Relaxed structures from a DFT study of a Si vacancy near the interface of pseudomorphic Si0.5Ge0.5 on Si(001)

They can include metastable forms and reference structures, such as a clean host or a free molecule. Learned potentials proposed many of the starting structures, and made any amorphous part.

A periodic cell (Ge120Si359, charge -2), relaxed in HSE06:
479
Lattice="12.174 12.174 0 -12.174 12.174 0 0 0 33.1968" pbc="T T T"
Si -0.585 1.817 0.673
Ge -1.83 5.471 0.665
Ge 1.833 6.668 0.715
Si -6.709 7.967 0.684
Si 5.463 7.967 0.687
Ge -3.058 9.163 0.699
Ge 9.114 9.162 0.702
Ge 0.628 10.31 0.699
Si -7.907 11.573 0.724
Si 4.267 11.572 0.726
Ge -4.267 12.77 0.69
Ge 7.907 12.77 0.69
Si -0.584 13.991 0.675
Si -9.132 15.194 0.73
Si 3.043 15.194 0.732
Si -5.504 16.44 0.671
Si 6.671 16.44 0.669
Ge -1.831 17.645 0.668
Ge 1.832 18.842 0.715
Ge 0.627 22.484 0.698
Ge -1.178 3.629 2.1
Si 2.411 4.815 2.113
Ge -6.101 6.113 2.051
Ge 6.071 6.112 2.054
Ge -2.388 7.319 2.131
Si 1.228 8.497 2.126
Si -7.28 9.766 2.095
Si 4.892 9.766 2.097
Si -3.696 10.963 2.127
Si 8.477 10.963 2.128
Ge -12.149 12.196 2.112
Ge 0.026 12.196 2.115
Si -8.522 13.383 2.112
Si 3.652 13.383 2.114
Ge -4.927 14.629 2.11
Ge 7.247 14.629 2.11
Ge -1.178 15.802 2.102
Si 2.413 16.99 2.114
Ge -2.389 19.493 2.134
Si 1.228 20.671 2.125
Ge -3.05 3.05 3.527
Si 0.623 4.264 3.525
Ge 4.224 5.481 3.505
Ge -4.279 6.738 3.53
Si -0.539 7.885 3.523
Ge -9.117 9.157 3.511
Ge 3.054 9.158 3.513
Si -5.495 10.371 3.513
Si 6.678 10.37 3.514
Ge -1.859 11.562 3.513
Ge 10.315 11.562 3.513
Si -10.311 12.796 3.517
Si 1.864 12.797 3.521
Si -6.734 13.97 3.521
Si 5.441 13.971 3.523
Ge -3.051 15.222 3.527
Si 0.626 16.437 3.525
Ge 4.228 17.655 3.503
Ge -4.281 18.911 3.533
Si -0.537 20.058 3.523
Ge 1.221 2.435 4.949
Si 0.02 6.073 4.895
Si 3.641 7.314 4.908
Si -4.892 8.574 4.9
Si 7.278 8.573 4.902
Ge -1.183 9.707 4.913
Si -9.706 11.015 4.907
Si 2.465 11.015 4.912
Si -6.096 12.179 4.904
Si 6.077 12.179 4.904
Si 0.025 18.245 4.893
Si 3.647 19.488 4.905
Ge -1.18 21.881 4.912
Ge -3.681 4.885 4.973
Ge -2.453 13.393 5
Ge 9.721 13.394 4.999
Ge 1.225 14.612 4.955
Ge -7.316 15.799 4.95
Ge 4.861 15.802 4.952
Ge -3.682 17.055 4.973
Ge 1.836 6.675 6.325
Ge -6.703 7.918 6.299
Ge 5.466 7.917 6.302
Ge -3.059 9.104 6.332
Ge 0.641 10.435 6.344
Si -7.909 11.61 6.283
Si 4.264 11.611 6.285
Si -4.332 12.803 6.337
Si 7.842 12.804 6.335
Ge 1.844 18.845 6.32
Ge -3.057 21.274 6.328
Ge 0.646 22.608 6.34
Si -0.602 1.828 6.385
Si 3.032 3.067 6.376
Ge -1.785 5.495 6.36
Si -0.601 14 6.385
Si 3.038 15.248 6.383
Si -5.494 16.402 6.365
Si 6.682 16.409 6.367
Ge -1.78 17.661 6.354
Si -1.187 3.64 7.734
Ge -7.321 9.795 7.712
Ge 4.841 9.794 7.715
Ge -3.627 11.004 7.736
Ge 8.547 11.001 7.729
Si -4.916 14.6 7.728
Si 7.258 14.603 7.726
Si -1.183 15.81 7.735
Ge 1.205 20.712 7.744
Si 0.008 0.054 7.795
Si 2.458 4.863 7.758
Si -2.462 7.298 7.775
Ge 1.191 8.54 7.755
Si 0.003 12.227 7.799
Ge -8.518 13.402 7.755
Ge 3.657 13.403 7.757
Si 2.471 17.047 7.769
Ge -6.098 18.237 7.764
Ge 6.083 18.245 7.771
Si -2.458 19.463 7.765
Si 10.379 11.564 9.148
Ge -3.047 15.202 9.09
Ge 9.123 15.209 9.09
Si -4.255 18.878 9.133
Ge 0.621 4.257 9.17
Si 4.237 5.457 9.166
Si -4.258 6.724 9.151
Ge -0.664 7.933 9.208
Ge -9.14 9.169 9.192
Ge 3.02 9.174 9.202
Ge -5.477 10.393 9.17
Ge 6.697 10.385 9.16
Si -1.798 11.569 9.159
Si -10.356 12.81 9.174
Si 1.817 12.81 9.172
Si -6.693 14.056 9.161
Si 5.483 14.062 9.16
Ge 0.631 16.426 9.168
Si 4.251 17.653 9.183
Ge -0.649 20.093 9.185
Ge -3.662 4.893 10.534
Ge -3.661 17.058 10.53
Si 1.263 2.434 10.582
Si 0.026 6.099 10.576
Ge 3.649 7.28 10.597
Ge -4.858 8.534 10.602
Ge 7.31 8.511 10.573
Si -1.276 9.786 10.59
Si -9.771 11.014 10.55
Si 2.379 11.021 10.564
Ge -6.065 12.261 10.6
Ge 6.106 12.256 10.587
Ge -2.441 13.373 10.573
Ge 9.734 13.372 10.561
Si 1.268 14.602 10.584
Si -7.343 15.832 10.55
Si 4.836 15.84 10.553
Si 0.04 18.269 10.566
Ge 3.681 19.484 10.627
Si -1.262 21.943 10.559
Ge 0.582 22.552 11.945
Ge -0.574 1.824 11.983
Si 3.044 3.069 11.97
Ge -1.81 5.524 11.969
Si 1.804 6.663 11.987
Si 5.488 7.894 11.979
Si -6.668 7.964 12.041
Si -3.065 9.242 12.016
Si 9.124 9.199 11.966
Ge 0.557 10.409 11.985
Ge -7.962 11.623 11.972
Ge 4.211 11.619 11.96
Si -4.242 12.821 12.041
Si 7.933 12.814 12.024
Ge -0.565 13.996 11.985
Si 3.054 15.24 11.97
Ge -5.506 16.398 11.973
Ge 6.664 16.431 11.98
Ge -1.794 17.681 11.95
Si 1.826 18.826 11.976
Ge 4.879 9.738 13.347
Ge 1.224 20.671 13.348
Ge -1.22 3.677 13.422
Si 2.424 4.869 13.37
Ge -6.111 6.122 13.444
Ge 6.055 6.088 13.42
Ge -2.489 7.38 13.39
Ge 1.196 8.512 13.366
Ge -7.233 9.831 13.45
Si -3.618 11.046 13.437
Si 8.555 10.994 13.365
Si 12.153 12.167 13.397
Si 3.646 13.446 13.361
Si -8.532 13.454 13.36
Si -4.837 14.617 13.416
Si 7.331 14.621 13.392
Ge -1.215 15.842 13.414
Si 2.439 17.038 13.374
Ge -2.483 19.526 13.369
Si -0.066 12.193 13.455
Si -3.081 3.098 14.795
Si 0.63 4.299 14.776
Si 4.203 5.463 14.796
Si -4.272 6.737 14.832
Ge -0.659 8.008 14.847
Ge 3.059 9.088 14.808
Ge 6.732 10.379 14.778
Si 10.35 11.571 14.766
Ge -10.351 12.804 14.752
Ge 1.828 12.806 14.751
Ge -6.71 14.008 14.795
Ge 5.48 14.015 14.787
Si -3.038 15.218 14.802
Si 0.644 16.453 14.764
Si 4.214 17.643 14.809
Si -4.261 18.83 14.798
Ge -0.629 20.126 14.812
Ge 3.069 21.269 14.804
Si -1.882 11.697 14.882
Ge -5.414 10.588 14.959
Ge 1.221 2.484 16.202
Si -3.663 4.911 16.181
Ge -0.001 6.104 16.205
Si 3.655 7.251 16.199
Ge 7.314 8.482 16.191
Ge -4.854 8.589 16.241
Si -1.278 9.864 16.226
Ge -9.732 10.96 16.211
Ge 2.431 10.96 16.211
Si 6.08 12.178 16.201
Ge 9.717 13.412 16.165
Ge 1.222 14.644 16.202
Si -7.299 15.864 16.163
Si 4.868 15.857 16.187
Si -3.676 17.011 16.153
Ge 0.003 18.238 16.203
Si 3.657 19.439 16.212
Si -1.236 21.966 16.194
Ge -2.692 13.457 16.399
Si -5.995 12.458 16.483
Si -0.642 14.004 17.539
Si -5.396 16.14 17.516
Si 6.694 16.458 17.544
Si -0.629 1.86 17.58
Si -1.874 5.533 17.579
Si 1.85 6.696 17.591
Si 5.486 7.789 17.569
Si -6.719 7.921 17.583
Si 0.567 10.371 17.587
Si 4.296 11.534 17.582
Si -7.889 11.595 17.576
Si 7.886 12.774 17.569
Si -9.076 15.217 17.57
Si 3.086 15.221 17.574
Si -1.865 17.592 17.554
Si 1.846 18.868 17.587
Si -3.02 21.299 17.572
Si 0.574 22.537 17.574
Si -3.084 9.36 17.653
Si -4.694 13.757 18.341
Si -1.244 3.691 18.929
Si 2.455 4.853 18.926
Si -6.086 6.095 18.928
Si -2.461 7.416 18.916
Si 1.208 8.528 18.92
Si 4.885 9.662 18.907
Si -7.299 9.759 18.937
Si 8.511 10.943 18.921
Si -0.03 12.199 18.932
Si 12.152 12.191 18.929
Si -8.527 13.377 18.948
Si 3.667 13.372 18.925
Si 7.295 14.619 18.909
Si -1.236 15.783 18.933
Si 2.446 17.032 18.938
Si -6.028 18.065 18.854
Si -2.428 19.442 18.901
Si 1.21 20.701 18.924
Si -3.776 11.296 18.956
Si -6.535 13.878 20.09
Si -3.147 14.986 20.06
Si -4.259 18.785 20.238
Si 0.612 4.254 20.273
Si 4.311 5.414 20.258
Si -4.255 6.708 20.278
Si -0.609 7.905 20.284
Si -9.132 9.137 20.278
Si 3.049 9.106 20.273
Si -5.457 10.339 20.301
Si 6.696 10.298 20.274
Si -1.852 11.555 20.294
Si 10.334 11.558 20.281
Si -10.364 12.781 20.282
Si 1.823 12.77 20.271
Si 5.485 13.99 20.283
Si 9.119 15.215 20.282
Si 0.6 16.415 20.27
Si 4.269 17.646 20.292
Si -0.611 20.057 20.272
Si -7.217 15.706 21.519
Si -3.659 16.878 21.494
Si 1.214 2.426 21.636
Si -3.651 4.872 21.633
Si 0.006 6.074 21.633
Si 3.677 7.258 21.607
Si -4.873 8.51 21.649
Si 7.311 8.453 21.608
Si -1.216 9.73 21.634
Si 2.44 10.94 21.628
Si -9.749 10.953 21.641
Si 6.092 12.144 21.625
Si -6.112 12.15 21.633
Si -2.425 13.385 21.631
Si 9.733 13.384 21.638
Si 1.219 14.595 21.635
Si 4.875 15.815 21.646
Si 0 18.233 21.633
Si 3.648 19.476 21.638
Si -1.224 21.89 21.625
Si -9.073 15.177 22.925
Si -5.46 16.382 22.935
Si -1.86 17.569 22.917
Si -0.611 1.817 22.996
Si -1.821 5.467 22.994
Si 1.847 6.671 22.977
Si -6.699 7.9 23.002
Si 5.485 7.881 22.979
Si -3.039 9.115 22.998
Si 0.613 10.329 22.99
Si 4.264 11.548 22.988
Si -7.921 11.552 23.003
Si -4.263 12.758 22.974
Si 7.912 12.759 22.992
Si -0.607 13.985 22.994
Si 3.043 15.204 22.995
Si 6.702 16.427 22.999
Si 1.822 18.854 22.993
Si -3.049 21.262 22.976
Si 0.598 22.505 22.99
Si 2.469 4.828 24.307
Si 1.231 8.499 24.34
Si 4.877 9.714 24.337
Si -3.654 10.945 24.348
Si 8.521 10.922 24.34
Si 0.004 12.157 24.349
Si -8.525 13.379 24.346
Si 3.655 13.376 24.349
Si -4.864 14.581 24.335
Si 7.309 14.592 24.35
Si -1.215 15.808 24.345
Si -6.074 18.211 24.312
Si -2.443 19.411 24.304
Si -1.215 3.641 24.354
Si -2.43 7.291 24.355
Si -7.311 9.725 24.356
Si 2.436 17.031 24.354
Si 6.085 18.248 24.36
Si 1.211 20.679 24.35
Si -0.007 24.333 24.35
Si 0.633 4.244 25.686
Si 4.275 5.45 25.687
Si -4.257 6.68 25.714
Si -0.597 7.898 25.707
Si 3.051 9.112 25.701
Si -5.479 10.332 25.709
Si 6.696 10.324 25.703
Si -1.826 11.549 25.709
Si 10.341 11.543 25.706
Si -10.351 12.775 25.705
Si 1.828 12.769 25.708
Si -6.692 13.985 25.699
Si 5.481 13.985 25.708
Si -3.043 15.195 25.702
Si 9.134 15.2 25.713
Si 0.605 16.426 25.709
Si 4.26 17.635 25.717
Si -4.26 18.834 25.687
Si -0.625 20.05 25.686
Si 3.038 21.289 25.71
Si 3.66 7.279 27.049
Si 1.219 2.426 27.066
Si -3.65 4.852 27.074
Si 0.016 6.069 27.058
Si -4.869 8.508 27.07
Si 7.307 8.491 27.053
Si -1.213 9.725 27.068
Si -9.741 10.947 27.061
Si 2.442 10.942 27.061
Si -6.088 12.161 27.064
Si 6.089 12.155 27.062
Si -2.432 13.376 27.071
Si 9.739 13.372 27.071
Si 1.219 14.6 27.066
Si -7.298 15.807 27.063
Si 4.872 15.809 27.073
Si -3.65 17.019 27.064
Si -0.002 18.249 27.072
Si 3.647 19.464 27.07
Si -1.225 21.884 27.056
Si -0.605 1.815 28.427
Si -1.816 5.462 28.423
Si 1.836 6.686 28.423
Si -6.698 7.896 28.425
Si 5.48 7.888 28.414
Si -3.043 9.12 28.43
Si 0.616 10.341 28.423
Si -7.915 11.556 28.423
Si 4.262 11.552 28.424
Si -4.265 12.77 28.427
Si 7.908 12.768 28.428
Si -0.604 13.99 28.429
Si -9.126 15.209 28.425
Si 3.044 15.208 28.43
Si -5.476 16.416 28.429
Si 6.697 16.418 28.435
Si -1.829 17.637 28.429
Si 1.823 18.863 28.434
Si -3.051 21.287 28.424
Si 0.606 22.509 28.414
Si -1.212 3.639 29.791
Si 2.444 4.863 29.787
Si -2.437 7.289 29.784
Si 1.225 8.519 29.782
Si -7.305 9.726 29.776
Si 4.872 9.719 29.771
Si 8.519 10.945 29.788
Si -3.652 10.951 29.791
Si -12.163 12.163 29.783
Si 0.016 12.167 29.789
Si -8.523 13.382 29.786
Si 3.652 13.38 29.787
Si -4.873 14.59 29.796
Si 7.3 14.59 29.797
Si -1.213 15.814 29.793
Si 2.439 17.038 29.791
Si -6.091 18.242 29.786
Si 6.081 18.246 29.789
Si -2.444 19.464 29.788
Si 1.218 20.697 29.787
Si 0.622 4.247 31.146
Si -4.271 6.687 31.147
Si -0.608 7.911 31.133
Si -9.125 9.128 31.148
Si 3.053 9.125 31.146
Si -5.489 10.342 31.142
Si 6.684 10.339 31.141
Si -1.816 11.567 31.139
Si 10.355 11.565 31.137
Si -3.043 15.203 31.149
Si 9.132 15.203 31.148
Si -0.615 20.086 31.136
Si 4.262 5.472 31.162
Si -10.338 12.771 31.158
Si 1.839 12.772 31.163
Si -6.709 13.995 31.158
Si 5.464 13.994 31.159
Si 0.62 16.421 31.15
Si 4.26 17.647 31.164
Si -4.276 18.861 31.15
Si 1.238 2.428 32.523
Si -3.688 4.848 32.496
Si 0.008 6.085 32.477
Si 3.671 7.313 32.514
Si -4.894 8.518 32.502
Si 7.278 8.517 32.505
Si -1.215 9.741 32.487
Si -9.699 10.953 32.521
Si 2.477 10.951 32.521
Si -6.118 12.159 32.506
Si 6.055 12.157 32.506
Si -2.404 13.389 32.512
Si 9.768 13.388 32.51
Si 1.239 14.603 32.527
Si -7.328 15.816 32.532
Si 4.845 15.816 32.532
Si -3.689 17.022 32.498
Si 0.006 18.26 32.479
Si 3.669 19.489 32.514
Si -1.219 21.915 32.489
